Relaxed crystal structures

TaAl7 (Fm-3m), relaxed in r2SCAN:
{"group": "Fm-3m", "cell": {"a": 7.998}, "sites": [["Ta", "4a", 0, 0, 0], ["Al", "4b", 0.5, 0.5, 0.5], ["Al", "24d", 0, 0.25, 0.25]]}

CoAl6 (Cmcm), relaxed in r2SCAN:
{"group": "Cmcm", "cell": {"a": 7.394, "b": 6.383, "c": 8.694}, "sites": [["Co", "4c", 0, 0.0365, 0.25], ["Al", "8e", 0.1792, 0, 0], ["Al", "8f", 0, 0.3538, 0.0997], ["Al", "8g", 0.1814, 0.7055, 0.25]]}

CoAl6 (C2/c), relaxed in r2SCAN:
{"group": "C2/c", "cell": {"a": 7.478, "b": 6.3, "c": 8.764, "beta": 94.76}, "sites": [["Co", "4e", 0, 0.0415, 0.25], ["Al", "8f", 0.1756, 0.0341, -0.004], ["Al", "8f", -0.0155, 0.3589, 0.1012], ["Al", "8f", 0.1806, 0.7105, 0.2284]]}

MoAl4 (Cm), relaxed in r2SCAN:
{"group": "Cm", "cell": {"a": 5.239, "b": 17.706, "c": 5.194, "beta": 99.67}, "sites": [["Mo", "2a", 0, 0, 0], ["Mo", "4b", 0.1578, 0.3629, 0.6616], ["Al", "2a", 0.4882, 0, 0.842], ["Al", "2a", 0.8434, 0, 0.4812], ["Al", "4b", 0.1709, 0.1176, 0.7743], ["Al", "4b", 0.2925, 0.2337, 0.4127], ["Al", "4b", 0.3147, 0.3756, 0.1842], ["Al", "4b", 0.3352, 0.0768, 0.3021], ["Al", "4b", 0.4654, 0.2492, 0.9204]]}

CuAl8 (I4/mmm), relaxed in r2SCAN:
{"group": "I4/mmm", "cell": {"a": 8.388, "c": 3.928}, "sites": [["Cu", "2a", 0, 0, 0], ["Al", "8h", 0.3377, 0.3377, 0], ["Al", "8i", 0.3289, 0, 0]]}

VAl5 (P6322), relaxed in r2SCAN:
{"group": "P6_322", "cell": {"a": 4.859, "c": 8.862}, "sites": [["V", "2c", "1/3", "2/3", 0.25], ["Al", "2b", 0, 0, 0.25], ["Al", "2d", "1/3", "2/3", 0.75], ["Al", "6g", 0.6616, 0, 0]]}

FeAl6 (Cmcm), relaxed in r2SCAN:
{"group": "Cmcm", "cell": {"a": 7.38, "b": 6.408, "c": 8.682}, "sites": [["Fe", "4c", 0, 0.0386, 0.25], ["Al", "8e", 0.1767, 0, 0], ["Al", "8f", 0, 0.3524, 0.0984], ["Al", "8g", 0.1819, 0.7088, 0.25]]}

CuAl8 (I4/mmm), relaxed in r2SCAN:
{"group": "I4/mmm", "cell": {"a": 2.805, "c": 35.063}, "sites": [["Cu", "2a", 0, 0, 0], ["Al", "4e", 0, 0, 0.4524], ["Al", "4e", 0, 0, 0.1065], ["Al", "4e", 0, 0, 0.3358], ["Al", "4e", 0, 0, 0.2215]]}

Al (Fm-3m), relaxed in r2SCAN:
{"group": "Fm-3m", "cell": {"a": 3.993}, "sites": [["Al", "4a", 0, 0, 0]]}

MoAl5 (P6322), relaxed in r2SCAN:
{"group": "P6_322", "cell": {"a": 4.872, "c": 8.835}, "sites": [["Mo", "2c", "1/3", "2/3", 0.25], ["Al", "2b", 0, 0, 0.25], ["Al", "2d", "1/3", "2/3", 0.75], ["Al", "6g", 0.6626, 0, 0]]}
